Relaxed structures from a DFT study of H on N's site in TiN (Fm-3m)

They can include metastable forms and reference structures, such as a clean host or a free molecule. Learned potentials proposed many of the starting structures, and made any amorphous part.

A periodic cell (HN63Ti64), relaxed in PBEsol:
128
Lattice="0 8.4076 8.4076 8.4076 0 8.4076 8.4076 8.4076 0" pbc="T T T"
Ti 0.016 0.015 0.015
Ti 4.187 4.187 0.015
H 2.101 2.101 2.101
N 4.196 4.195 2.101
Ti 6.292 4.22 2.101
Ti 4.221 6.291 2.101
N 6.305 6.305 2.101
Ti 8.39 6.318 2.101
Ti 6.319 8.389 2.101
N 8.415 8.414 2.101
Ti 4.187 0.015 4.187
N 4.196 2.101 4.195
Ti 6.292 2.101 4.22
Ti 0.016 4.187 4.187
N 2.101 4.195 4.195
Ti 4.187 4.187 4.187
N 6.307 4.203 4.202
Ti 2.102 6.291 4.22
N 4.203 6.306 4.202
Ti 6.305 6.305 4.214
N 8.407 6.303 4.202
Ti 10.509 6.318 4.22
N 6.304 8.407 4.202
Ti 8.423 8.423 4.187
N 10.509 8.414 4.195
Ti 6.319 10.508 4.22
N 8.415 10.509 4.195
Ti 10.509 10.509 4.283
Ti 4.221 2.101 6.291
N 6.305 2.101 6.304
Ti 8.39 2.101 6.318
Ti 2.101 4.22 6.291
N 4.203 4.203 6.306
Ti 6.305 4.215 6.304
N 8.407 4.203 6.303
Ti 10.509 4.22 6.318
N 2.101 6.305 6.304
Ti 4.215 6.305 6.304
N 6.305 6.305 6.304
Ti 8.395 6.305 6.304
N 10.509 6.305 6.304
Ti 2.101 8.389 6.318
N 4.203 8.407 6.303
Ti 6.305 8.395 6.304
N 8.407 8.407 6.306
Ti 10.509 8.389 6.291
N 12.611 8.407 6.306
Ti 4.221 10.509 6.318
N 6.305 10.509 6.304
Ti 8.39 10.509 6.291
N 10.509 10.509 6.316
N 8.407 12.61 6.306
Ti 6.319 2.101 8.389
N 8.415 2.101 8.414
N 6.304 4.203 8.407
Ti 8.423 4.187 8.422
N 10.509 4.195 8.414
Ti 2.102 6.318 8.389
N 4.203 6.303 8.407
Ti 6.305 6.305 8.395
N 8.407 6.306 8.407
Ti 10.509 6.291 8.389
N 12.611 6.306 8.407
N 2.101 8.414 8.414
Ti 4.187 8.423 8.422
N 6.307 8.407 8.406
Ti 8.425 8.425 8.424
N 10.509 8.404 8.403
Ti 12.593 8.425 8.424
N 14.711 8.407 8.407
N 4.196 10.509 8.414
Ti 6.291 10.509 8.389
N 8.404 10.509 8.403
Ti 10.509 10.509 8.395
N 12.614 10.509 8.403
N 6.307 12.61 8.406
Ti 8.425 12.592 8.424
N 10.509 12.613 8.403
Ti 12.593 12.592 8.424
N 8.407 14.711 8.407
Ti 6.319 4.22 10.508
N 8.415 4.195 10.508
Ti 10.509 4.284 10.508
Ti 4.221 6.319 10.508
N 6.305 6.305 10.508
Ti 8.39 6.291 10.508
N 10.509 6.316 10.508
N 4.196 8.414 10.508
Ti 6.292 8.389 10.508
N 8.404 8.404 10.508
Ti 10.509 8.395 10.508
N 12.614 8.404 10.508
Ti 4.284 10.509 10.508
N 6.317 10.509 10.508
Ti 8.396 10.509 10.508
N 10.509 10.509 10.508
Ti 12.622 10.508 10.508
N 14.701 10.509 10.508
Ti 16.734 10.508 10.508
N 8.404 12.613 10.508
Ti 10.509 12.622 10.508
N 12.614 12.613 10.508
N 10.509 14.701 10.508
Ti 10.509 16.733 10.508
N 8.407 6.306 12.61
N 6.307 8.407 12.61
Ti 8.425 8.425 12.592
N 10.509 8.404 12.613
Ti 12.593 8.425 12.592
N 8.404 10.508 12.613
Ti 10.509 10.509 12.621
N 12.614 10.509 12.613
Ti 8.425 12.592 12.592
N 10.509 12.613 12.613
Ti 12.593 12.592 12.592
N 14.711 12.61 12.61
N 12.611 14.711 12.61
Ti 14.713 14.712 12.622
N 8.407 8.407 14.71
N 10.509 10.509 14.7
N 12.611 12.61 14.71
Ti 14.713 12.622 14.712
Ti 12.623 14.712 14.712
N 14.713 14.712 14.712
Ti 16.803 14.712 14.712
Ti 14.713 16.802 14.712
Ti 10.509 10.509 16.733
Ti 14.713 14.712 16.802
